Relaxed structures: Ti5Rh3

In Ti5Rh3, one Rh atom in 12 was replaced by Co or Cu. All runs used one cell of 32 atoms, in which the atoms and the lattice relaxed.

Ti5Rh3 (Im-3m), relaxed in HSE06:
{"group": "Im-3m", "cell": {"a": 6.183}, "sites": [["Rh", "6b", 0, 0, 0.5], ["Ti", "2a", 0, 0, 0], ["Ti", "8c", 0.25, 0.25, 0.25]]}

Ti5Rh3 (Im-3m), relaxed in HISS:
{"group": "Im-3m", "cell": {"a": 6.167}, "sites": [["Rh", "6b", 0, 0, 0.5], ["Ti", "2a", 0, 0, 0], ["Ti", "8c", 0.25, 0.25, 0.25]]}

Co substituting for Rh in Ti5Rh3 (Im-3m), 1 in 12, relaxed in r2SCAN:
{"group": "I4/mmm", "cell": {"a": 8.767, "c": 12.352}, "sites": [["Co", "2a", 0, 0, 0], ["Rh", "2b", 0, 0, 0.5], ["Rh", "4d", 0, 0.5, 0.25], ["Rh", "8f", 0.25, 0.25, 0.25], ["Rh", "8h", 0.2497, 0.2497, 0], ["Ti", "4c", 0, 0.5, 0], ["Ti", "4e", 0, 0, 0.2488], ["Ti", "16n", 0, 0.2467, 0.1229], ["Ti", "16n", 0, 0.2506, 0.3744]]}

Co substituting for Rh in Ti5Rh3 (Im-3m), 1 in 12, relaxed in PBEsol:
{"group": "I4/mmm", "cell": {"a": 8.704, "c": 12.252}, "sites": [["Co", "2a", 0, 0, 0], ["Rh", "2b", 0, 0, 0.5], ["Rh", "4d", 0, 0.5, 0.25], ["Rh", "8f", 0.25, 0.25, 0.25], ["Rh", "8h", 0.2499, 0.2499, 0.5], ["Ti", "4c", 0, 0.5, 0], ["Ti", "4e", 0, 0, 0.2487], ["Ti", "16n", 0, 0.2466, 0.1227], ["Ti", "16n", 0, 0.2506, 0.3743]]}

Co substituting for Rh in Ti5Rh3 (Im-3m), 1 in 12, relaxed in HSE06:
{"group": "I4/mmm", "cell": {"a": 8.716, "c": 12.358}, "sites": [["Co", "2a", 0, 0, 0], ["Rh", "2b", 0, 0, 0.5], ["Rh", "4d", 0, 0.5, 0.25], ["Rh", "8f", 0.25, 0.25, 0.25], ["Rh", "8h", 0.249, 0.249, 0], ["Ti", "4c", 0, 0.5, 0], ["Ti", "4e", 0, 0, 0.2484], ["Ti", "16n", 0, 0.2469, 0.1231], ["Ti", "16n", 0, 0.2507, 0.3744]]}

Co substituting for Rh in Ti5Rh3 (Im-3m), 1 in 12, relaxed in HISS:
{"group": "I4/mmm", "cell": {"a": 8.739, "c": 12.223}, "sites": [["Co", "2a", 0, 0, 0], ["Rh", "2b", 0, 0, 0.5], ["Rh", "4d", 0, 0.5, 0.25], ["Rh", "8f", 0.25, 0.25, 0.25], ["Rh", "8h", 0.2493, 0.2493, 0.5], ["Ti", "4c", 0, 0.5, 0], ["Ti", "4e", 0, 0, 0.2438], ["Ti", "16n", 0, 0.2463, 0.1228], ["Ti", "16n", 0, 0.2499, 0.3739]]}

Cu substituting for Rh in Ti5Rh3 (Im-3m), 1 in 12, relaxed in r2SCAN:
{"group": "I4/mmm", "cell": {"a": 8.81, "c": 12.308}, "sites": [["Cu", "2a", 0, 0, 0], ["Rh", "2b", 0, 0, 0.5], ["Rh", "4d", 0, 0.5, 0.25], ["Rh", "8f", 0.25, 0.25, 0.25], ["Rh", "8h", 0.2483, 0.2483, 0.5], ["Ti", "4c", 0, 0.5, 0], ["Ti", "4e", 0, 0, 0.2453], ["Ti", "16n", 0, 0.2492, 0.3739], ["Ti", "16n", 0, 0.2511, 0.1235]]}

Cu substituting for Rh in Ti5Rh3 (Im-3m), 1 in 12, relaxed in PBEsol:
{"group": "I4/mmm", "cell": {"a": 8.741, "c": 12.224}, "sites": [["Cu", "2a", 0, 0, 0], ["Rh", "2b", 0, 0, 0.5], ["Rh", "4d", 0, 0.5, 0.25], ["Rh", "8f", 0.25, 0.25, 0.25], ["Rh", "8h", 0.2486, 0.2486, 0.5], ["Ti", "4c", 0, 0.5, 0], ["Ti", "4e", 0, 0, 0.2458], ["Ti", "16n", 0, 0.2491, 0.3741], ["Ti", "16n", 0, 0.2512, 0.1237]]}

Cu substituting for Rh in Ti5Rh3 (Im-3m), 1 in 12, relaxed in HSE06:
{"group": "I4/mmm", "cell": {"a": 8.805, "c": 12.215}, "sites": [["Cu", "2a", 0, 0, 0], ["Rh", "2b", 0, 0, 0.5], ["Rh", "4d", 0, 0.5, 0.25], ["Rh", "8f", 0.25, 0.25, 0.25], ["Rh", "8h", 0.2457, 0.2457, 0.5], ["Ti", "4c", 0, 0.5, 0], ["Ti", "4e", 0, 0, 0.2411], ["Ti", "16n", 0, 0.2488, 0.3734], ["Ti", "16n", 0, 0.2513, 0.1227]]}

Cu substituting for Rh in Ti5Rh3 (Im-3m), 1 in 12, relaxed in HISS:
{"group": "I4/mmm", "cell": {"a": 8.821, "c": 12.12}, "sites": [["Cu", "2a", 0, 0, 0], ["Rh", "2b", 0, 0, 0.5], ["Rh", "4d", 0, 0.5, 0.25], ["Rh", "8f", 0.25, 0.25, 0.25], ["Rh", "8h", 0.2446, 0.2446, 0.5], ["Ti", "4c", 0, 0.5, 0], ["Ti", "4e", 0, 0, 0.2397], ["Ti", "16n", 0, 0.2488, 0.3735], ["Ti", "16n", 0, 0.2492, 0.1222]]}
